Relaxed structures: Fm-3m Au(111) on Cmc21 Rb2S3(110)

14 cells of Au(111) on 2 of Rb2S3(110), with [2-31] along [001]; the film is strained by −0.7% and −4.1% in the plane and +3.2% along its normal. The learned potential PET-MAD placed the film on the substrate, for up to three pairs of terminations. DFT then relaxed up to 6 Å on each side of the interface, with the rest of the substrate held and the rest of the film rigid, and the same atoms of each slab alone.

The interface (Au70Rb24S36), relaxed in r2SCAN+rVV10:
130
Lattice="0 7.6384 0 -12.7751 0 0 0 0 43.2" pbc="T T F"
Rb -12.03 0.175 6.934
Rb -5.642 0.175 6.934
S -8.827 0.984 6.9
S -2.44 0.984 6.9
S -9.932 2.272 8.095
S -3.544 2.272 8.095
Rb -9.125 5.792 8.721
Rb -2.737 5.792 8.721
S -12.306 5.084 8.959
S -5.918 5.084 8.959
S -10.532 1.218 9.796
S -4.144 1.218 9.796
Rb -7.321 2.099 9.934
Rb -0.934 2.099 9.934
S -6.495 6.232 10.608
S -0.108 6.232 10.608
S -7.848 5.061 11.693
S -1.461 5.061 11.693
Rb -11.044 3.839 11.965
Rb -4.657 3.839 11.965
Rb -9.841 0.02 12.831
Rb -3.453 0.02 12.831
S -6.624 1.253 13.089
S -0.236 1.253 13.089
S -7.967 2.417 14.18
S -1.579 2.417 14.18
Rb -7.115 5.951 14.793
Rb -0.728 5.951 14.793
S -10.283 5.072 15.053
S -3.895 5.072 15.053
S -8.575 1.253 15.8
S -2.187 1.253 15.8
Rb -11.742 2.132 16.06
Rb -5.355 2.132 16.06
S -10.891 6.236 16.673
S -4.503 6.236 16.673
S -12.234 5.072 17.764
S -5.846 5.072 17.764
Rb -9.017 3.839 18.022
Rb -2.629 3.839 18.022
Rb -7.847 0.075 18.835
Rb -1.469 0.059 18.828
S -10.938 1.302 19.256
S -4.556 1.306 19.264
S -12.392 2.406 20.276
S -6 2.416 20.291
Rb -11.573 6.005 20.843
Rb -5.177 6.008 20.849
S -8.426 5.123 20.95
S -2.047 5.085 20.962
S -0.373 1.145 21.763
S -6.747 1.165 21.791
Rb -9.951 1.813 22.598
Rb -3.558 1.822 22.599
S -2.425 6.245 22.639
S -8.827 6.272 22.625
Rb -0.376 3.901 23.435
Rb -6.779 3.948 23.451
S -10.054 5.038 23.822
S -3.631 5.093 23.919
Au -9.975 5.668 26.244
Au -11.831 0.201 26.306
Au -9.09 0.752 26.295
Au -6.363 1.279 26.252
Au -3.63 1.819 26.32
Au -2.696 4.545 26.254
Au -4.532 6.775 26.318
Au -1.782 7.305 26.348
Au -0.89 2.348 26.386
Au -10.942 2.889 26.358
Au -8.194 3.428 26.444
Au -7.235 6.206 26.361
Au -5.46 3.98 26.487
Au -12.732 5.118 26.464
Au -3.357 0.218 28.81
Au -10.656 1.303 28.823
Au -2.461 2.972 28.79
Au -12.487 3.481 28.847
Au -9.761 4.048 28.806
Au -4.269 5.145 28.813
Au -1.549 5.671 28.806
Au -11.56 6.229 28.816
Au -8.85 6.75 28.755
Au -6.098 7.309 28.823
Au -0.621 0.756 28.855
Au -7.922 1.829 28.85
Au -5.186 2.377 28.85
Au -7.021 4.585 28.853
Au -7.629 0.251 31.246
Au -4.892 0.797 31.246
Au -2.154 1.342 31.246
Au -12.192 1.888 31.246
Au -9.454 2.433 31.246
Au -6.717 2.979 31.246
Au -3.979 3.525 31.246
Au -1.242 4.07 31.246
Au -11.279 4.616 31.246
Au -8.542 5.161 31.246
Au -5.804 5.707 31.246
Au -3.067 6.253 31.246
Au -0.329 6.798 31.246
Au -10.367 7.344 31.246
Au -11.889 0.26 33.702
Au -9.151 0.805 33.702
Au -6.414 1.351 33.702
Au -3.676 1.896 33.702
Au -0.939 2.442 33.702
Au -10.976 2.987 33.702
Au -8.239 3.533 33.702
Au -5.501 4.079 33.702
Au -2.764 4.624 33.702
Au -0.026 5.17 33.702
Au -10.064 5.715 33.702
Au -7.326 6.261 33.702
Au -4.589 6.807 33.702
Au -1.851 7.352 33.702
Au -3.376 0.263 36.223
Au -0.639 0.808 36.223
Au -10.677 1.354 36.223
Au -7.939 1.9 36.223
Au -5.202 2.445 36.223
Au -2.464 2.991 36.223
Au -12.502 3.536 36.223
Au -9.764 4.082 36.223
Au -7.027 4.628 36.223
Au -4.289 5.173 36.223
Au -1.551 5.719 36.223
Au -11.589 6.264 36.223
Au -8.851 6.81 36.223
Au -6.114 7.356 36.223

The strained slab of Fm-3m Au(111) alone (Au70), relaxed in r2SCAN+rVV10:
70
Lattice="0 7.6384 0 -12.7751 0 0 0 0 23.04" pbc="T T F"
Au -11.871 0.194 6.638
Au -9.134 0.74 6.638
Au -6.396 1.285 6.638
Au -3.659 1.831 6.638
Au -0.921 2.376 6.638
Au -10.959 2.922 6.638
Au -8.221 3.468 6.639
Au -5.484 4.013 6.638
Au -2.746 4.559 6.638
Au -0.009 5.104 6.638
Au -10.046 5.65 6.638
Au -7.309 6.196 6.638
Au -4.571 6.741 6.638
Au -1.834 7.287 6.638
Au -3.376 0.208 9.108
Au -0.638 0.754 9.108
Au -10.676 1.299 9.108
Au -7.938 1.845 9.108
Au -5.201 2.391 9.108
Au -2.463 2.936 9.108
Au -12.501 3.482 9.108
Au -9.763 4.027 9.108
Au -7.026 4.573 9.108
Au -4.288 5.119 9.108
Au -1.551 5.664 9.108
Au -11.588 6.21 9.108
Au -8.851 6.755 9.108
Au -6.113 7.301 9.108
Au -7.644 0.241 11.523
Au -4.907 0.786 11.523
Au -2.169 1.332 11.523
Au -12.207 1.878 11.523
Au -9.469 2.423 11.523
Au -6.732 2.969 11.523
Au -3.994 3.514 11.523
Au -1.257 4.06 11.523
Au -11.294 4.606 11.523
Au -8.557 5.151 11.523
Au -5.819 5.697 11.523
Au -3.082 6.242 11.523
Au -0.344 6.788 11.523
Au -10.382 7.334 11.523
Au -11.904 0.249 13.979
Au -9.166 0.795 13.979
Au -6.429 1.341 13.979
Au -3.691 1.886 13.979
Au -0.954 2.432 13.979
Au -10.991 2.977 13.979
Au -8.254 3.523 13.979
Au -5.516 4.069 13.979
Au -2.779 4.614 13.979
Au -0.041 5.16 13.979
Au -10.079 5.705 13.979
Au -7.341 6.251 13.979
Au -4.604 6.796 13.979
Au -1.866 7.342 13.979
Au -3.391 0.253 16.499
Au -0.654 0.798 16.499
Au -10.692 1.344 16.499
Au -7.954 1.889 16.499
Au -5.216 2.435 16.499
Au -2.479 2.981 16.499
Au -12.517 3.526 16.499
Au -9.779 4.072 16.499
Au -7.042 4.617 16.499
Au -4.304 5.163 16.499
Au -1.566 5.709 16.499
Au -11.604 6.254 16.499
Au -8.867 6.8 16.499
Au -6.129 7.345 16.499
